Relaxed structures from a DFT study of Al-Zr divacancy in Al3Zr (Pm-3m)

They can include metastable forms and reference structures, such as a clean host or a free molecule. Learned potentials proposed many of the starting structures, and made any amorphous part.

A periodic cell (Al80Zr26), relaxed in r2SCAN:
106
Lattice="12.259 0 0 0 12.259 0 0 0 12.259" pbc="T T T"
Zr 8.189 0.001 0.001
Al 2.062 1.987 0.023
Al 10.252 2.049 0.029
Zr 4.082 4.092 0.002
Zr 8.176 4.083 0.002
Al 2.035 6.128 0.002
Al 6.135 6.124 0.005
Al 10.22 6.128 0.001
Zr 0.001 8.175 0.009
Zr 8.172 8.173 -0.001
Al 10.218 10.212 0.002
Al 6.072 10.277 0.003
Al 2.062 0.022 1.987
Al 6.072 -0.001 1.984
Al 10.251 0.029 2.048
Al 4.101 1.978 1.978
Al 8.137 2.03 2.029
Al 2.016 4.047 2.031
Al 6.115 4.075 2.03
Al 10.25 4.058 2.043
Al 0.004 6.104 2.043
Al 4.074 6.123 2.047
Al 8.177 6.124 2.042
Al 2.056 8.183 2.029
Al 6.116 8.182 2.029
Al 10.214 8.178 2.042
Al 8.176 10.234 2.03
Al 0.012 10.261 2.031
Al 4.077 10.286 1.979
Al 2.016 2.032 4.046
Zr 4.082 0.002 4.092
Zr 8.176 0.002 4.082
Al 6.115 2.031 4.075
Al 10.25 2.043 4.057
Zr 0.004 4.1 4.099
Zr 4.081 4.083 4.082
Zr 8.168 4.076 4.075
Al 2.04 6.129 4.078
Al 6.128 6.125 4.074
Al 10.217 6.13 4.067
Zr 0.007 8.183 4.068
Zr 4.086 8.174 4.083
Zr 8.163 8.18 4.077
Al 2.052 10.231 4.073
Al 6.116 10.233 4.07
Al 10.218 10.217 4.079
Zr 12.257 12.241 4.105
Al 2.034 0.002 6.127
Al 6.135 0.006 6.123
Al 10.22 0.002 6.127
Al 0.004 2.044 6.103
Al 4.074 2.047 6.122
Al 8.176 2.042 6.123
Al 2.039 4.078 6.128
Al 6.128 4.075 6.125
Al 10.216 4.068 6.13
Al 0.015 6.129 6.128
Al 4.083 6.128 6.127
Al 8.154 6.129 6.128
Al 2.041 8.178 6.128
Al 6.129 8.178 6.128
Al 10.217 8.192 6.128
Al 0.005 10.219 6.126
Al 4.083 10.211 6.128
Al 8.169 10.217 6.128
Zr 0.001 0.01 8.174
Zr 4.088 -0.001 8.16
Zr 8.172 0 8.173
Al 2.056 2.029 8.182
Al 6.116 2.03 8.181
Al 10.214 2.042 8.178
Zr 0.007 4.069 8.183
Zr 4.086 4.084 8.173
Zr 8.163 4.078 8.18
Al 2.041 6.129 8.178
Al 6.129 6.129 8.177
Al 10.217 6.129 8.192
Zr 0.007 8.181 8.181
Zr 4.092 8.173 8.173
Zr 8.158 8.181 8.181
Al 2.053 10.23 8.181
Al 6.117 10.228 8.181
Al 10.217 10.216 8.176
Al 10.218 0.003 10.211
Al 8.176 2.031 10.234
Al 2.053 4.074 10.23
Al 6.116 4.071 10.233
Al 10.218 4.079 10.217
Al 0.005 6.127 10.218
Al 4.083 6.129 10.21
Al 8.169 6.128 10.217
Al 2.053 8.182 10.229
Al 6.117 8.182 10.228
Al 10.218 8.177 10.215
Al 0.01 10.229 10.229
Al 8.165 10.229 10.229
Al 6.072 0.003 10.276
Al 0.012 2.031 10.261
Al 4.076 1.98 10.286
Al 4.086 10.275 10.274
Al 2.099 12.257 10.275
Zr 0 4.106 12.24
Zr 12.247 12.24 12.24
Al 6.072 1.984 12.257
Zr 4.089 8.161 12.257
Al 2.099 10.276 12.257

A periodic cell (Al80Zr26), relaxed in r2SCAN:
106
Lattice="12.259 0 0 0 12.259 0 0 0 12.259" pbc="T T T"
Zr 4.084 0.009 0.008
Zr 8.173 0.009 0.008
Al 1.946 1.997 0.018
Al 10.311 1.997 0.018
Al 6.128 2.05 0.001
Al 2.047 6.132 0.002
Al 6.129 6.125 0.002
Al 10.21 6.132 0.002
Zr -0.001 8.172 0.009
Zr 4.086 8.174 0.001
Zr 8.171 8.174 0.001
Al 6.129 10.219 0.01
Al 1.984 10.277 0
Al 10.273 10.277 0
Al 1.946 0.019 1.996
Al 6.129 0.002 2.049
Al 10.311 0.019 1.996
Al 4.088 2.034 2.033
Al 8.168 2.034 2.033
Al 1.989 4.033 2.02
Al 10.268 4.033 2.02
Al 6.129 4.079 2.044
Al -0.001 6.103 2.045
Al 4.07 6.122 2.041
Al 8.187 6.123 2.041
Al 2.031 8.185 2.03
Al 6.129 8.175 2.043
Al 10.225 8.185 2.03
Al 4.06 10.236 2.033
Al 8.197 10.236 2.033
Al -0.001 10.313 1.978
Al 1.989 2.021 4.032
Al 10.268 2.021 4.032
Zr 4.085 -0.001 4.087
Zr 8.172 -0.001 4.087
Al 6.129 2.045 4.078
Zr -0.001 4.108 4.107
Zr 4.068 4.072 4.071
Zr 8.189 4.072 4.071
Al 2.038 6.128 4.077
Al 6.129 6.122 4.067
Al 10.219 6.128 4.077
Zr -0.001 8.174 4.075
Zr 4.08 8.176 4.078
Zr 8.177 8.176 4.078
Al 2.033 10.223 4.078
Al 6.128 10.217 4.077
Al 10.224 10.223 4.078
Zr -0.001 12.222 4.129
Al 2.047 0.002 6.131
Al 6.129 0.003 6.124
Al 10.21 0.002 6.131
Al -0.001 2.046 6.102
Al 4.07 2.042 6.122
Al 8.187 2.042 6.122
Al 2.038 4.078 6.127
Al 6.129 4.068 6.122
Al 10.219 4.078 6.127
Al -0.001 6.128 6.127
Al 4.07 6.129 6.128
Al 8.187 6.129 6.128
Al 2.041 8.177 6.129
Al 6.129 8.189 6.13
Al 10.216 8.177 6.129
Al -0.001 10.207 6.133
Al 4.08 10.215 6.13
Al 8.177 10.215 6.13
Zr -0.001 0.01 8.171
Zr 4.086 0.002 8.173
Zr 8.171 0.002 8.173
Al 2.031 2.03 8.184
Al 6.129 2.044 8.175
Al 10.225 2.03 8.184
Zr -0.001 4.076 8.173
Zr 4.08 4.079 8.175
Zr 8.177 4.079 8.175
Al 2.041 6.13 8.176
Al 6.129 6.131 8.188
Al 10.216 6.13 8.176
Zr -0.001 8.176 8.175
Zr 4.086 8.182 8.181
Zr 8.171 8.182 8.181
Al 2.029 10.231 8.187
Al 6.129 10.219 8.178
Al 10.228 10.231 8.187
Al 6.128 0.011 10.218
Al 4.06 2.034 10.235
Al 8.197 2.034 10.235
Al 2.033 4.079 10.222
Al 6.129 4.078 10.216
Al 10.225 4.079 10.222
Al -0.001 6.134 10.206
Al 4.08 6.131 10.214
Al 8.177 6.131 10.214
Al 2.029 8.188 10.23
Al 6.129 8.179 10.218
Al 10.228 8.188 10.23
Al 4.073 10.234 10.233
Al 8.184 10.234 10.233
Al 1.984 0.001 10.277
Al 10.273 0.001 10.277
Al -0.001 1.979 10.312
Al -0.001 10.277 10.277
Zr -0.001 4.13 12.221
Zr 4.085 4.088 12.257
Zr 8.172 4.088 12.257

A periodic cell (Al80Zr26), relaxed in r2SCAN:
106
Lattice="12.259 0 0 0 12.259 0 0 0 12.259" pbc="T T T"
Al 2.03 1.983 0.027
Al 10.227 1.982 0.027
Al 6.128 2.063 0.008
Al 2.048 6.139 0.015
Al 6.128 6.135 0.009
Al 10.209 6.139 0.015
Zr -0.001 8.207 0.013
Zr 4.079 8.173 0.004
Zr 8.177 8.173 0.004
Al 1.992 10.306 -0.001
Al 10.265 10.306 -0.001
Al 6.128 0.015 2.043
Zr 12.258 1.732 2.043
Al 4.104 2.031 2.043
Al 8.153 2.031 2.043
Al 2.006 3.992 2.043
Al 10.251 3.992 2.043
Al 6.128 4.087 2.043
Al 4.074 6.126 2.043
Al 8.183 6.126 2.043
Al -0.001 6.154 2.043
Al 2.016 8.242 2.043
Al 6.128 8.157 2.043
Al 10.24 8.242 2.043
Al 4.082 10.236 2.043
Al 8.174 10.236 2.043
Al -0.001 10.536 2.043
Al 2.132 12.24 2.043
Al 10.124 12.24 2.043
Al 2.03 1.983 4.058
Al 10.227 1.983 4.059
Al 6.128 2.063 4.078
Zr -0.001 4.133 4.115
Zr 4.096 4.093 4.091
Zr 8.16 4.094 4.091
Al 2.048 6.139 4.071
Al 6.128 6.135 4.077
Al 10.209 6.139 4.071
Zr -0.001 8.207 4.072
Zr 4.079 8.173 4.081
Zr 8.177 8.173 4.081
Al 6.128 10.19 4.089
Al 1.992 10.306 4.087
Al 10.265 10.306 4.087
Zr 4.155 12.24 4.115
Zr 8.102 12.24 4.115
Al -0.001 1.96 6.012
Al 2.006 0.002 6.067
Al 10.25 0.002 6.067
Al 4.068 2.033 6.118
Al 8.189 2.033 6.118
Al 2.034 4.068 6.115
Al 6.128 4.074 6.138
Al 10.222 4.068 6.114
Al -0.001 6.131 6.125
Al 4.069 6.133 6.135
Al 8.188 6.133 6.135
Al 2.025 8.197 6.114
Al 6.128 8.179 6.138
Al 10.232 8.197 6.114
Al 4.071 10.214 6.128
Al 8.186 10.214 6.128
Al -0.001 10.286 6.064
Al 6.128 12.257 6.154
Zr -0.001 0.015 8.172
Al 2.017 2.015 8.172
Al 6.128 2.043 8.172
Al 10.239 2.015 8.172
Zr -0.001 4.071 8.172
Zr 4.061 4.068 8.172
Zr 8.195 4.068 8.172
Al 2.033 6.129 8.172
Al 6.128 6.133 8.172
Al 10.224 6.129 8.172
Zr -0.001 8.179 8.172
Zr 4.065 8.183 8.172
Zr 8.191 8.183 8.172
Al 2.014 10.244 8.172
Al 6.128 10.203 8.172
Al 10.243 10.244 8.172
Zr 4.089 12.256 8.172
Zr 8.168 12.256 8.172
Al 4.068 2.033 10.227
Al 8.189 2.033 10.227
Al 2.034 4.068 10.23
Al 6.128 4.074 10.207
Al 10.222 4.068 10.23
Al -0.001 6.131 10.22
Al 4.069 6.133 10.209
Al 8.188 6.133 10.209
Al 2.025 8.197 10.231
Al 6.128 8.179 10.206
Al 10.232 8.197 10.231
Al 4.071 10.214 10.217
Al 8.186 10.214 10.217
Al 6.128 12.257 10.191
Al 2.006 0.002 10.277
Al 10.25 0.002 10.277
Al -0.001 1.96 10.333
Al -0.001 10.286 10.28
Zr -0.001 4.133 12.23
Zr 4.155 12.24 12.229
Zr 8.102 12.24 12.229
Zr 4.096 4.093 12.254
Zr 8.16 4.093 12.254
Al 6.128 10.19 12.255

A periodic cell (Al80Zr26), relaxed in r2SCAN:
106
Lattice="12.259 0 0 0 12.259 0 0 0 12.259" pbc="T T T"
Zr 4.144 -0.001 0.011
Zr 8.112 -0.001 0.011
Al 1.979 1.984 0.046
Al 10.278 1.984 0.046
Al 6.128 2.06 0.016
Zr 4.089 4.092 0.012
Zr 8.168 4.092 0.012
Al 2.051 6.129 0.014
Al 6.128 6.129 0.016
Al 10.206 6.129 0.014
Zr 4.089 8.166 0.012
Zr 8.168 8.166 0.012
Al 6.128 10.198 0.016
Al 1.978 10.274 0.046
Al 10.279 10.274 0.046
Al -0.001 0.002 0.442
Al 4.1 2.034 2.048
Al 8.157 2.034 2.048
Al 1.998 4.037 2.038
Al 10.258 4.037 2.038
Al 1.998 8.221 2.038
Al 10.259 8.221 2.038
Al 4.099 10.224 2.048
Al 8.157 10.224 2.048
Al 2.053 0 2.054
Al 6.128 0 2.075
Al 10.203 0 2.054
Al 6.128 4.09 2.055
Al -0.001 6.129 2.058
Al 4.062 6.129 2.052
Al 8.195 6.129 2.052
Al 6.128 8.168 2.055
Zr -0.001 0 4.106
Zr 4.093 0 4.109
Zr 8.163 0 4.109
Al 2.001 2.038 4.056
Al 6.128 2.047 4.095
Al 10.255 2.038 4.056
Zr -0.001 4.108 4.109
Zr 4.076 4.08 4.088
Zr 8.181 4.08 4.088
Al 2.038 6.129 4.093
Al 6.128 6.129 4.084
Al 10.219 6.129 4.093
Zr -0.001 8.15 4.109
Zr 4.075 8.178 4.088
Zr 8.181 8.178 4.088
Al 2.001 10.22 4.056
Al 6.128 10.211 4.095
Al 10.255 10.22 4.056
Al 2.038 -0.001 6.133
Al 6.128 0 6.143
Al 10.219 -0.001 6.133
Al -0.001 2.045 6.108
Al 4.067 2.044 6.137
Al 8.19 2.044 6.137
Al 2.037 4.08 6.139
Al 6.128 4.075 6.139
Al 10.22 4.08 6.139
Al -0.001 6.129 6.146
Al 4.076 6.129 6.142
Al 8.181 6.129 6.142
Al 2.037 8.179 6.139
Al 6.128 8.183 6.139
Al 10.22 8.179 6.139
Al 4.067 10.214 6.137
Al 8.19 10.214 6.137
Al 12.258 10.214 6.108
Zr -0.001 -0.001 8.169
Zr 4.086 -0.001 8.178
Zr 8.171 -0.001 8.178
Al 2.025 2.025 8.2
Al 6.128 2.042 8.182
Al 10.232 2.025 8.2
Zr -0.001 4.077 8.18
Zr 4.08 4.075 8.191
Zr 8.176 4.075 8.191
Al 2.04 6.129 8.19
Al 6.128 6.129 8.193
Al 10.217 6.129 8.19
Zr -0.001 8.181 8.18
Zr 4.08 8.183 8.191
Zr 8.176 8.183 8.191
Al 2.025 10.233 8.2
Al 6.128 10.216 8.182
Al 10.232 10.233 8.2
Al 6.128 -0.001 10.215
Al 4.057 2.029 10.247
Al 8.2 2.029 10.247
Al 2.026 4.066 10.239
Al 6.128 4.085 10.228
Al 10.231 4.066 10.239
Al -0.001 6.129 10.214
Al 4.076 6.129 10.225
Al 8.18 6.129 10.225
Al 2.026 8.192 10.239
Al 6.128 8.173 10.228
Al 10.231 8.192 10.239
Al 4.057 10.229 10.247
Al 8.2 10.229 10.247
Al 1.975 -0.001 10.317
Al 10.282 -0.001 10.317
Al -0.001 1.947 10.352
Al -0.001 10.311 10.352
Zr -0.001 4.13 12.248
Zr 12.258 8.127 12.248

A periodic cell (Al80Zr26), relaxed in r2SCAN:
106
Lattice="12.259 0 0 0 12.259 0 0 0 12.259" pbc="T T T"
Al 2.026 2.015 0.015
Al 10.231 2.015 0.015
Al 6.129 2.052 0.011
Al 2.052 6.133 0.01
Al 6.129 6.138 0.003
Al 10.205 6.133 0.01
Zr -0.001 8.175 0.016
Zr 4.08 8.169 0.007
Zr 8.177 8.169 0.007
Al 6.129 10.201 0.012
Al 1.999 10.284 0.004
Al 10.259 10.284 0.004
Al 2.026 0.015 2.016
Al 10.231 0.015 2.016
Zr -0.001 2.043 2.044
Al 4.086 2.043 2.044
Al 8.172 2.043 2.044
Al 6.129 4.075 2.034
Al 2.021 8.172 2.044
Al 6.129 8.172 2.044
Al 10.236 8.172 2.044
Al 4.071 10.228 2.034
Al 8.187 10.228 2.034
Al -0.001 10.327 1.968
Al 6.129 0.011 2.053
Al 2.026 4.071 2.072
Al 10.231 4.071 2.072
Al -0.001 6.018 2.119
Al 4.071 6.117 2.053
Al 8.187 6.117 2.054
Al 6.129 2.034 4.076
Al 2.026 2.071 4.072
Al 10.231 2.071 4.072
Zr 4.13 4.095 4.096
Zr 8.127 4.095 4.096
Al 1.999 6.061 4.083
Al 6.129 6.144 4.075
Al 10.259 6.061 4.083
Zr -0.001 8.17 4.071
Zr 4.08 8.176 4.081
Zr 8.178 8.176 4.081
Al 2.052 10.212 4.077
Al 6.129 10.206 4.084
Al 10.205 10.212 4.077
Zr 4.114 12.242 4.104
Zr 8.144 12.242 4.104
Zr -0.001 12.182 4.163
Al -0.001 2.119 6.018
Al 2.052 0.009 6.133
Al 6.129 0.003 6.139
Al 10.205 0.009 6.134
Al 4.071 2.053 6.118
Al 8.187 2.053 6.118
Al 1.999 4.082 6.061
Al 6.129 4.075 6.144
Al 10.259 4.082 6.061
Al -0.001 6.063 6.064
Al 4.061 6.124 6.125
Al 8.197 6.124 6.125
Al 2.026 8.157 6.115
Al 6.129 8.178 6.137
Al 10.232 8.156 6.115
Al -0.001 10.204 6.141
Al 4.082 10.208 6.137
Al 8.176 10.208 6.137
Zr -0.001 0.016 8.176
Zr 4.08 0.006 8.169
Zr 8.177 0.006 8.169
Al 2.021 2.043 8.173
Al 6.129 2.043 8.173
Al 10.236 2.043 8.173
Zr -0.001 4.07 8.17
Zr 4.08 4.08 8.177
Zr 8.177 4.08 8.177
Al 2.026 6.115 8.157
Al 6.129 6.137 8.179
Al 10.232 6.115 8.157
Zr -0.001 8.172 8.173
Zr 4.071 8.172 8.173
Zr 8.187 8.172 8.173
Al 2.026 10.23 8.189
Al 6.129 10.208 8.167
Al 10.232 10.23 8.189
Al 6.129 0.011 10.202
Al 4.071 2.033 10.228
Al 8.187 2.033 10.228
Al 2.052 4.076 10.213
Al 6.129 4.083 10.207
Al 10.205 4.077 10.213
Al -0.001 6.141 10.205
Al 4.082 6.137 10.209
Al 8.176 6.137 10.209
Al 2.026 8.188 10.231
Al 6.129 8.166 10.209
Al 10.232 8.188 10.231
Al 4.061 10.221 10.222
Al 8.197 10.221 10.222
Al 1.999 0.004 10.285
Al 10.259 0.004 10.285
Al -0.001 1.967 10.328
Al -0.001 10.281 10.282
Zr 4.114 4.103 12.242
Zr 8.144 4.103 12.242
Zr -0.001 4.163 12.183
Zr 4.13 12.25 12.25
Zr 8.127 12.25 12.25
